Crystal record: Li2IrI2Br4 (C2/m)

Li2IrI2Br4 was modelled from Li2IrBr6 (P-31m; itself a constructed crystal) by replacing 33.3% of the Br by I in an ordered pattern.

How was it computed?
Structure relaxed by r2SCAN+D3(BJ) in a DFT program. Relaxed separately: the hybrid HSE06+D3(BJ) and rVV10.

Computing times, on virtual CPUs of a shared AMD EPYC server
Method | k-points | One run
r2SCAN+D3(BJ) | 6×6×5 | 79 s on 1 CPU
rVV10 | 6×6×5 | 52 s on 1 CPU
HSE06+D3(BJ) | 6×6×5 | 67 s on 6 CPUs
One run is the wall time to compute the 9-atom cell from scratch, at fixed geometry with those k-points, plus any analysis of its bands, orbitals and charges, which differs between methods.

The formation energy's elemental references include the Br2 molecule and the I2 molecule. HSE06+D3(BJ): In tests on layered crystals, this functional made a layer's own lattice about 1% too small, and put the layers about 3% too close. HSE06+D3(BJ) tends to make a metal's bands too wide and its moments too large, so a GGA is often nearer to measurement. The density of states is a broadened average over interpolated bands, and can be 20% or more from the value at the Fermi level itself. A review of the runs doubts the band gap from r2SCAN+D3(BJ) and HSE06+D3(BJ), as a missing or small moment may come from starting with too little spin, or none.

Where are the atoms?
The crystal is monoclinic (C2/m). Its primitive cell in extended XYZ format, in Å:
9
Lattice="6.7631 -0.086 -0.0246 -3.456 5.814 -0.0246 -0.0225 -0.039 6.1865" pbc="T T T"
Li -0.278 3.979 -0.025
Li 3.585 1.749 -0.025
Br 2.063 0.002 1.429
Br 1.221 5.687 4.708
Br -1.03 1.788 1.429
Br 4.315 3.901 4.708
I 2.233 3.867 1.473
I 1.052 1.822 4.664
Ir 0 0 0

What is known of its stability?
At 0 K, rVV10 finds no imaginary vibration at the zone centre.

What does the calculation predict?
Property | Method and value
Formation energy (eV/atom) | r2SCAN+D3(BJ) gives −1.051, HSE06+D3(BJ) gives −1.058, rVV10 gives −1.036
Volume per atom (Å³) | r2SCAN+D3(BJ) gives 26.82, HSE06+D3(BJ) gives 25.13, rVV10 gives 27.23
Bulk modulus (GPa) | r2SCAN+D3(BJ) gives 18, rVV10 gives 20
Density of states within 0.4 eV of E_F (states/eV per atom) | r2SCAN+D3(BJ) gives 0.54, HSE06+D3(BJ) gives 0.25, rVV10 gives 0.60
Shear modulus (GPa) | r2SCAN+D3(BJ) gives 7, rVV10 gives 7

It has no band gap in r2SCAN+D3(BJ), and the states at the Fermi level are mainly I p, Ir d and Br p. It has none in HSE06+D3(BJ) either.